Relaxed structures: Rh(111) on GaPO4(01−12) (berlinite structure)

The metal film is strained to fit the substrate, and the learned potential PET-MAD placed it. DFT then relaxed the substrate's upper half and the film's two nearest planes, with the rest of the film rigid.

The substrate's slab alone (9 Ga, 36 O and 9 P atoms), relaxed in r2SCAN+rVV10:
54
Lattice="4.8449 0 0 0 13.8568 0 0 0 28.2727" pbc="T T F"
O 3.423 12.635 5.5
O 2.491 5.379 5.709
O 2.189 10.275 5.687
O 0.711 1.066 6.092
O 3.351 7.735 6.13
P 2.58 11.627 6.325
O 2.703 2.506 6.593
O 0.46 3.511 6.568
Ga 3.597 4.092 6.609
Ga 4.74 13.369 6.599
P 2.809 6.449 6.788
P 1.225 2.236 6.932
O 1.346 12.3 6.93
Ga 3.256 9.304 7.031
O 3.576 11.097 7.419
O 3.885 5.675 7.597
O 1.623 6.862 7.692
O 3.688 13.845 8.039
O 1.105 1.915 8.437
O 3.729 8.66 8.71
O 3.189 3.619 9.442
O 0.649 10.251 9.437
Ga 1.326 6.473 9.5
P 3.752 13.405 9.506
O 3.016 12.082 9.761
Ga 2.193 2.157 9.899
O 0.376 4.962 9.894
P 4.608 9.085 9.899
O 0.376 13.209 9.904
O 3.008 6.077 10.12
P 3.767 4.775 10.315
O 0.698 7.949 10.29
O 3.17 0.687 10.38
Ga 1.323 11.699 10.361
O 3.717 9.405 11.11
O 1.076 2.364 11.336
O 3.718 4.376 11.823
O 1.15 6.165 12.045
O 1.597 11.329 12.148
O 3.913 12.386 12.225
P 1.286 2.027 12.826
Ga 3.76 8.858 12.877
Ga 0.25 4.814 12.983
Ga 3.655 0.149 13.145
O 2.77 1.738 13.097
P 2.799 11.669 13.053
O 0.642 8.412 13.25
O 0.498 0.795 13.259
P 1.344 7.051 13.312
O 2.842 7.373 13.477
O 0.879 3.258 13.651
O 3.271 10.381 13.74
O 2.527 12.781 14.102
O 0.723 6.085 14.358

The strained film alone (40 Rh atoms), relaxed in r2SCAN+rVV10:
40
Lattice="4.8449 0 0 0 13.8568 0 0 0 28.2727" pbc="T T F"
Rh 0.031 0.654 16.725
Rh 2.454 2.04 16.725
Rh 0.031 3.425 16.725
Rh 2.454 4.811 16.725
Rh 0.031 6.197 16.725
Rh 2.454 7.582 16.725
Rh 0.031 8.968 16.725
Rh 2.454 10.354 16.725
Rh 0.031 11.739 16.725
Rh 2.454 13.125 16.725
Rh 1.639 0.654 18.826
Rh 4.061 2.039 18.826
Rh 1.639 3.425 18.826
Rh 4.061 4.811 18.826
Rh 1.639 6.196 18.826
Rh 4.061 7.582 18.826
Rh 1.639 8.968 18.826
Rh 4.061 10.354 18.826
Rh 1.639 11.739 18.826
Rh 4.061 13.125 18.826
Rh 3.249 0.654 20.913
Rh 0.827 2.04 20.913
Rh 3.249 3.425 20.913
Rh 0.827 4.811 20.913
Rh 3.249 6.197 20.913
Rh 0.827 7.582 20.913
Rh 3.249 8.968 20.913
Rh 0.827 10.354 20.913
Rh 3.249 11.739 20.913
Rh 0.827 13.125 20.913
Rh 0.019 0.654 23.1
Rh 2.442 2.04 23.1
Rh 0.019 3.425 23.1
Rh 2.442 4.811 23.1
Rh 0.019 6.197 23.1
Rh 2.442 7.582 23.1
Rh 0.019 8.968 23.1
Rh 2.442 10.354 23.1
Rh 0.019 11.739 23.1
Rh 2.442 13.125 23.1
